Relaxed surfaces of ReHf2B2 (P4/mbm)

Miller indices refer to the conventional cell with roughly a = 6.2 Å, c = 3.4 Å. A slab's termination, or an adsorbate's site, needn't be the most stable one. Unless it was free, the lattice is the bulk crystal's, which may come from another functional.

A (201) slab (20 B, 20 Hf and 10 Re atoms), relaxed in PBEsol:
50
Lattice="6.1598 0 0 0 9.1122 0 0 0 25.0492" pbc="T T F"
Hf 4.242 0.46 7.692
B 3.847 2.859 7.687
Hf 4.997 5.017 7.692
B 5.393 7.415 7.687
Re 6.085 2.433 8.063
Re 3.155 6.989 8.063
Hf 1.997 4.427 8.27
Hf 1.082 8.984 8.27
B 2.439 2.017 8.395
B 0.641 6.573 8.395
B 5.495 0.816 9.76
B 3.745 5.372 9.76
Hf 4.203 2.938 10.009
Hf 5.037 7.494 10.009
Re 3.083 0.368 10.221
Re 6.156 4.924 10.221
Hf 1.132 2.373 10.544
Hf 1.948 6.929 10.544
B 2.411 4.501 10.715
B 0.669 9.058 10.715
B 5.515 3.302 12.039
B 3.724 7.858 12.039
Hf 5.047 0.869 12.224
Hf 4.193 5.425 12.224
Re 3.08 2.866 12.525
Re 0 7.422 12.525
Hf 1.967 0.307 12.825
Hf 1.113 4.863 12.825
B 0.645 2.43 13.01
B 2.435 6.986 13.01
B 3.749 1.231 14.335
B 5.491 5.787 14.335
Hf 5.028 3.36 14.505
Hf 4.212 7.916 14.505
Re 0.003 0.808 14.828
Re 3.076 5.364 14.828
Hf 1.957 2.794 15.041
Hf 1.123 7.35 15.041
B 2.415 0.36 15.289
B 0.665 4.916 15.289
B 3.721 3.716 16.655
B 5.519 8.272 16.655
Hf 4.162 1.305 16.779
Hf 5.077 5.861 16.779
Re 0.075 3.299 16.986
Re 3.005 7.855 16.986
Hf 1.162 0.716 17.357
B 2.313 2.873 17.362
Hf 1.918 5.272 17.357
B 0.767 7.429 17.362

A (211) slab (40 B, 40 Hf and 20 Re atoms), relaxed in PBEsol:
100
Lattice="9.1122 0 0 -4.164 13.1293 0 0 0 25.6482" pbc="T T F"
Re 4.658 13.124 7.72
Hf -0.049 5.654 8.246
Hf 2.328 12.106 8.216
B 6.561 5.973 8.386
B -0.172 12.523 8.391
Hf 4.405 4.824 8.499
B 5.32 9.426 8.538
Hf -2.242 11.334 8.481
B 2.845 2.872 8.564
Re 7.049 3.775 8.619
Hf 0.48 2.488 8.677
Hf 2.933 9.002 8.664
Re 0.347 10.286 8.651
B 4.46 10.95 8.757
B 7.46 1.214 8.88
Hf 5.006 1.773 8.908
B 2.01 4.345 8.879
Hf -1.645 8.325 8.927
B 0.754 7.892 8.999
Re 2.519 0.77 9.506
Re 4.985 7.35 9.564
Hf 2.381 6.409 10.229
B 6.531 0.34 10.292
B -0.09 6.924 10.311
Hf 4.838 12.941 10.279
B 5.381 3.673 10.433
B -1.269 10.228 10.466
Re 0.369 4.467 10.658
Hf 6.942 5.627 10.661
Re 2.824 10.992 10.665
Hf 0.289 12.179 10.665
Hf 2.954 3.309 10.867
B 4.499 5.253 10.897
Hf 5.409 9.869 10.857
B -2.155 11.812 10.903
B 0.823 2.001 11.045
B 3.295 8.576 11.047
Hf 7.499 2.507 11.058
Hf 0.848 9.074 11.106
Re 4.95 1.573 11.725
Re -1.697 8.145 11.767
Hf 2.38 0.633 12.435
B -0.047 1.121 12.422
Hf 4.854 7.195 12.447
B 2.422 7.667 12.402
B -1.239 4.441 12.576
B 1.235 11.007 12.581
Hf 0.303 6.4 12.72
Hf 2.779 12.961 12.711
Re 2.866 5.244 12.824
Re 5.34 11.809 12.824
Hf 5.43 4.088 12.928
Hf -1.211 10.656 12.937
B 6.972 6.047 13.073
B 0.333 12.611 13.068
B 3.31 2.821 13.247
Hf 0.878 3.293 13.201
B 5.779 9.367 13.226
Hf 3.352 9.855 13.213
Re 7.429 2.343 13.881
Re 0.782 8.915 13.923
Hf 4.884 1.414 14.542
B 2.437 1.912 14.601
Hf -1.767 7.981 14.591
B 4.909 8.487 14.603
B 3.723 11.806 14.745
Hf 0.323 0.619 14.791
B 1.233 5.235 14.751
Hf 2.778 7.179 14.781
Hf -1.21 4.861 14.987
Re 5.363 6.021 14.99
Hf 1.28 11.438 14.983
Re -1.256 12.625 14.983
B 7.001 0.26 15.182
B 0.351 6.815 15.215
B 5.823 3.564 15.337
Hf 3.352 4.079 15.419
B -0.799 10.148 15.356
Hf -3.269 10.676 15.369
Re 0.748 3.138 16.085
Re 3.213 9.718 16.143
B 4.979 2.596 16.649
Hf 7.378 2.163 16.721
Hf 0.726 8.715 16.741
B 3.722 6.143 16.769
B -1.727 9.275 16.768
B -2.891 12.668 16.891
Re 5.385 0.202 16.998
Hf 2.8 1.486 16.984
Re -1.316 6.713 17.03
Hf 5.253 8 16.971
B 0.412 1.062 17.11
Hf 1.327 5.664 17.15
B 2.887 7.616 17.084
Hf 3.81 12.283 17.168
B -0.828 4.515 17.262
B 1.741 11.095 17.257
Hf 5.781 4.834 17.402
Hf -0.76 11.511 17.432
Re -3.09 10.493 17.928

A (301) slab (24 B, 24 Hf and 12 Re atoms), relaxed in PBEsol:
60
Lattice="6.1598 0 0 0 11.8065 0 0 0 25.7581" pbc="T T F"
B 3.869 8.817 7.8
Hf 2.026 10.606 8.098
Hf 4.227 6.507 8.182
Re 5.991 8.615 8.175
B 5.403 4.418 8.549
B 2.412 8.274 8.571
Hf 1.074 6.113 8.823
Hf 5.003 2.066 9.016
Re 3.146 4.105 8.987
B 0.641 3.757 9.396
B 3.752 11.771 9.377
Hf 1.985 1.657 9.703
Re 0.021 11.43 9.81
Hf 4.221 9.466 9.997
B 5.506 7.322 10.104
B 2.418 11.099 10.404
Re 3.081 6.967 10.65
Hf 1.122 9.003 10.619
Hf 5.038 4.966 10.81
B 3.748 2.832 10.978
B 0.672 6.641 11.205
Hf 1.949 4.517 11.444
Re 6.156 2.481 11.514
Hf 4.196 0.497 11.684
B 5.512 10.183 11.928
B 2.42 2.162 12.093
Hf 1.12 0.065 12.374
Hf 5.051 7.833 12.538
Re 3.074 9.854 12.476
B 3.723 5.716 12.731
B 0.643 9.513 13.027
Hf 1.971 7.396 13.221
Re 6.154 5.375 13.283
Hf 4.2 3.357 13.384
B 5.5 1.26 13.665
B 2.432 5.046 13.83
Hf 1.116 2.926 14.074
Re 3.076 0.941 14.244
Hf 5.029 10.712 14.314
B 3.752 8.588 14.553
B 0.668 0.59 14.78
Hf 1.958 10.263 14.948
Hf 4.202 6.226 15.139
Re 0.001 8.262 15.108
B 5.498 4.13 15.355
B 2.426 7.907 15.654
Hf 1.141 5.763 15.761
Re 3.101 3.799 15.948
Hf 5.065 1.766 16.055
B 0.672 3.458 16.381
B 3.72 11.472 16.362
Hf 1.923 1.357 16.742
Re 0.066 11.124 16.771
Hf 4.154 9.116 16.935
B 5.492 6.955 17.187
B 2.323 10.811 17.209
Re 2.911 6.614 17.583
Hf 1.147 8.722 17.577
Hf 5.106 4.623 17.66
B 0.789 6.412 17.958

A (111) slab (16 B, 16 Hf and 8 Re atoms), relaxed in PBEsol with the first 16 atoms held:
40
Lattice="7.0154 0 0 1.6068 6.8289 0 0 0 25.4287" pbc="T T F"
Hf 3.62 5.645 10.881
B 1.676 4.106 11.089
Hf 1.279 1.767 11.85
Re 3.802 3.011 11.85
Hf 6.324 4.255 11.85
Re 8.113 6.426 11.85
B 5.928 1.917 12.61
Hf 3.984 0.377 12.818
B 4.38 5.059 13.179
B 3.223 6.52 13.179
Hf 2.013 4.373 13.54
B 7.085 2.833 13.748
Hf 6.688 0.495 14.509
Re 2.195 1.739 14.509
Hf 4.718 2.982 14.509
Re 6.506 5.153 14.509
Hf 7.133 2.871 7.623
B 6.01 0.899 8.059
B 4.956 2.23 8.059
Hf 3.692 0.146 8.246
B 3.412 5.481 8.565
Re 1.104 0.828 9.123
Hf 2.903 3.04 9.138
Re 5.37 4.299 9.123
Hf 7.935 5.544 9.138
B 7.548 3.2 9.914
Hf 5.607 1.663 10.256
B 3.228 0.976 10.498
B 6 6.333 10.498
B 4.307 0.633 15.277
Hf 3.984 5.934 15.387
B 2.743 3.792 15.863
B 1.615 5.216 15.863
Hf 7.405 3.087 16.219
B 5.461 1.547 16.42
Re 0.698 0.353 17.1
Hf 3.113 1.728 17.107
Re 4.814 4.013 17.1
Hf 6.707 6.049 17.107
B 3.912 5.876 17.71
